Relaxed structures: I4/mcm W2B(101) on P42/mnm SnO2(101)

4 cells of W2B(101) on 3 of SnO2(101), with [010] along [10-1]; the film is strained by +3.4% and −2.4% in the plane and −0.1% along its normal. The learned potential PET-MAD placed the film on the substrate, for up to three pairs of terminations. DFT then relaxed up to 6 Å on each side of the interface, with the rest of the substrate held and the rest of the film rigid, and the same atoms of each slab alone.

The interface (28 B, 84 O, 42 Sn and 56 W atoms), relaxed in r2SCAN+rVV10:
210
Lattice="0 5.7317 0 -14.2559 0 0 0 0 44.8" pbc="T T F"
O -13.379 0.989 7.188
O -8.627 0.989 7.188
O -3.876 0.989 7.188
O -12.761 3.851 7.187
O -8.009 3.851 7.187
O -3.257 3.851 7.187
Sn -12.061 2.227 8.06
Sn -7.309 2.227 8.06
Sn -2.557 2.227 8.06
Sn -14.074 5.092 8.061
Sn -9.322 5.092 8.061
Sn -4.57 5.092 8.061
O -10.97 0.513 8.759
O -6.218 0.513 8.759
O -1.466 0.513 8.759
O -10.415 3.379 8.761
O -5.663 3.379 8.761
O -0.911 3.379 8.761
O -12.801 2.027 9.942
O -8.049 2.027 9.942
O -3.297 2.027 9.942
O -13.335 4.892 9.943
O -8.584 4.892 9.943
O -3.832 4.892 9.943
Sn -11.848 0.357 10.668
Sn -7.097 0.357 10.668
Sn -2.345 0.357 10.668
Sn -9.536 3.222 10.668
Sn -4.784 3.222 10.668
Sn -0.032 3.222 10.668
O -10.431 1.568 11.489
O -5.679 1.568 11.489
O -0.927 1.568 11.489
O -10.956 4.433 11.487
O -6.204 4.433 11.487
O -1.452 4.433 11.487
O -12.803 0.232 12.516
O -8.052 0.232 12.516
O -3.299 0.232 12.516
O -13.332 3.098 12.516
O -8.58 3.098 12.516
O -3.828 3.098 12.516
Sn -9.504 1.436 13.328
Sn -4.752 1.436 13.328
Sn 0 1.436 13.328
Sn -11.88 4.302 13.328
Sn -7.128 4.302 13.328
Sn -2.376 4.302 13.328
O -10.956 2.64 14.14
O -6.204 2.64 14.14
O -1.452 2.64 14.14
O -10.427 5.506 14.14
O -5.676 5.506 14.14
O -0.923 5.506 14.14
O -13.332 1.306 15.173
O -8.58 1.306 15.173
O -3.828 1.306 15.173
O -12.803 4.172 15.173
O -8.052 4.172 15.173
O -3.299 4.172 15.173
Sn -11.88 2.51 15.985
Sn -7.128 2.51 15.985
Sn -2.376 2.51 15.985
Sn -9.504 5.376 15.985
Sn -4.752 5.376 15.985
Sn 0 5.376 15.985
O -10.956 0.848 16.797
O -6.204 0.848 16.797
O -1.452 0.848 16.797
O -10.427 3.714 16.797
O -5.676 3.714 16.797
O -0.923 3.714 16.797
O -12.803 2.38 17.83
O -8.052 2.38 17.83
O -3.299 2.38 17.83
O -13.332 5.246 17.83
O -8.58 5.246 17.83
O -3.828 5.246 17.83
Sn -11.88 0.718 18.642
Sn -7.128 0.718 18.642
Sn -2.376 0.718 18.642
Sn -9.504 3.584 18.642
Sn -4.752 3.584 18.642
Sn 0 3.584 18.642
O -10.427 1.922 19.454
O -5.676 1.922 19.454
O -0.923 1.922 19.454
O -10.956 4.788 19.454
O -6.204 4.788 19.454
O -1.452 4.788 19.454
O -8.082 0.584 20.446
O -8.567 3.428 20.445
O -12.809 0.596 20.479
O -3.285 0.576 20.509
O -13.349 3.43 20.509
O -3.798 3.454 20.477
Sn -7.1 4.694 21.236
Sn -9.534 1.806 21.278
Sn -4.74 1.796 21.284
Sn -0.051 1.756 21.323
Sn -11.9 4.667 21.298
Sn -2.325 4.651 21.332
O -6.176 3.041 22.052
O -0.887 0.099 22.186
O -10.493 0.201 22.166
O -5.742 0.212 22.209
O -1.476 2.98 22.255
O -10.896 3.061 22.26
O -8.203 4.43 22.867
O -8.452 1.509 23.007
O -13.361 1.699 23.134
O -3.905 1.732 23.143
O -3.384 4.501 23.111
O -12.818 4.598 23.1
Sn -7.261 2.873 23.77
Sn -9.393 5.629 23.895
Sn -4.679 0.013 24.015
Sn -12.018 2.902 24.036
Sn -2.506 2.881 24.068
Sn -14.09 0.051 24.166
O -6.133 4.313 24.649
O -1.83 0.535 24.659
O -8.852 3.343 25.081
O -0.548 3.81 25.074
O -11.371 1.033 25.219
O -6.177 1.892 25.307
W -2.567 0.649 26.384
W -13.384 3.56 26.438
W -9.887 0.617 26.502
W -5.942 3.566 26.503
W -12.618 0.646 26.823
W -5.388 0.677 26.798
W -1.872 3.489 26.834
W -9.06 3.439 26.926
B -4.021 4.538 26.934
B -0.529 1.583 26.952
B -11.317 4.423 26.959
B -7.944 1.492 27.053
W -7.565 5.392 28.149
W -4.055 2.522 28.185
W -11.211 2.565 28.215
W -0.521 5.432 28.196
B -1.853 1.66 28.403
B -12.569 4.517 28.416
B -9.066 1.568 28.523
B -5.383 4.502 28.492
W -6.95 2.591 28.735
W -14.032 2.639 28.812
W -10.509 5.461 28.847
W -3.312 5.498 28.862
W -12.7 0.612 29.972
W -5.566 0.616 29.963
W -9.122 3.478 30.006
W -1.99 3.479 29.986
B -7.019 4.452 30.311
B -10.609 1.61 30.356
B -3.491 1.618 30.363
B -14.182 4.482 30.357
W -8.431 0.617 30.577
W -1.318 0.648 30.587
W -12.012 3.513 30.597
W -4.876 3.502 30.586
W -14.175 2.579 31.804
W -7.048 2.579 31.804
W -10.611 5.445 31.804
W -3.483 5.445 31.804
B -12.05 1.602 32.096
B -4.922 1.602 32.096
B -8.486 4.468 32.096
B -1.358 4.468 32.096
W -9.926 2.584 32.389
W -2.798 2.584 32.389
W -13.49 5.45 32.389
W -6.362 5.45 32.389
W -8.53 0.631 33.602
W -1.402 0.631 33.602
W -12.094 3.497 33.602
W -4.966 3.497 33.602
B -13.511 1.611 33.89
B -6.383 1.611 33.89
B -9.947 4.477 33.89
B -2.819 4.477 33.89
W -11.395 0.635 34.184
W -4.267 0.635 34.184
W -7.831 3.5 34.184
W -0.703 3.5 34.184
W -10.03 2.597 35.382
W -2.902 2.597 35.382
W -13.594 5.463 35.382
W -6.466 5.463 35.382
B -7.916 1.636 35.658
B -0.788 1.636 35.658
B -11.48 4.501 35.658
B -4.352 4.501 35.658
W -12.878 2.548 36.07
W -5.75 2.548 36.07
W -9.314 5.413 36.07
W -2.186 5.413 36.07
W -11.471 0.599 37.219
W -4.343 0.599 37.219
W -7.907 3.464 37.219
W -0.779 3.464 37.219
B -9.319 1.623 37.451
B -2.191 1.623 37.451
B -12.883 4.489 37.451
B -5.755 4.489 37.451
W -7.243 0.519 37.62
W -0.115 0.519 37.62
W -10.807 3.385 37.62
W -3.679 3.385 37.62

The strained slab of I4/mcm W2B(101) alone (28 B and 56 W atoms), relaxed in r2SCAN+rVV10:
84
Lattice="0 5.7317 0 -14.2559 0 0 0 0 25.6" pbc="T T F"
W -9.618 0.618 7.308
W -2.49 0.617 7.308
W -13.182 3.483 7.308
W -6.054 3.483 7.308
B -7.446 1.666 7.36
B -0.319 1.666 7.361
B -11.011 4.532 7.361
B -3.883 4.532 7.361
W -12.509 0.576 7.72
W -5.381 0.576 7.719
W -8.944 3.442 7.72
W -1.817 3.442 7.719
W -11.14 2.609 8.812
W -4.012 2.609 8.813
W -7.576 5.475 8.812
W -0.448 5.475 8.813
B -9.032 1.651 9.302
B -1.904 1.651 9.301
B -12.596 4.517 9.301
B -5.468 4.517 9.301
W -13.986 2.603 9.516
W -6.858 2.603 9.516
W -10.422 5.469 9.516
W -3.294 5.469 9.515
W -12.594 0.662 10.702
W -5.466 0.662 10.702
W -9.03 3.528 10.702
W -1.902 3.528 10.702
B -10.452 1.635 10.948
B -3.324 1.635 10.949
B -14.016 4.501 10.949
B -6.888 4.501 10.949
W -8.341 0.637 11.296
W -1.214 0.637 11.296
W -11.905 3.503 11.296
W -4.778 3.503 11.296
W -14.1 2.607 12.506
W -6.972 2.607 12.506
W -10.536 5.473 12.506
W -3.408 5.473 12.506
B -11.975 1.63 12.798
B -4.847 1.63 12.798
B -8.411 4.496 12.798
B -1.283 4.496 12.798
W -9.851 2.612 13.091
W -2.723 2.612 13.091
W -13.415 5.478 13.091
W -6.287 5.478 13.091
W -8.455 0.659 14.304
W -1.327 0.659 14.304
W -12.019 3.525 14.304
W -4.891 3.525 14.304
B -13.436 1.639 14.592
B -6.308 1.639 14.592
B -9.872 4.505 14.592
B -2.744 4.505 14.592
W -11.32 0.662 14.886
W -4.192 0.662 14.886
W -7.756 3.528 14.886
W -0.628 3.528 14.886
W -9.955 2.625 16.084
W -2.827 2.625 16.084
W -13.519 5.49 16.084
W -6.391 5.49 16.084
B -7.841 1.663 16.36
B -0.713 1.663 16.36
B -11.405 4.529 16.36
B -4.277 4.529 16.36
W -12.803 2.575 16.772
W -5.675 2.575 16.772
W -9.239 5.441 16.772
W -2.111 5.441 16.772
W -11.396 0.626 17.921
W -4.268 0.626 17.921
W -7.832 3.492 17.921
W -0.704 3.492 17.921
B -9.244 1.65 18.153
B -2.116 1.65 18.153
B -12.808 4.516 18.153
B -5.68 4.516 18.153
W -7.168 0.547 18.322
W -0.04 0.547 18.322
W -10.732 3.413 18.322
W -3.604 3.413 18.322
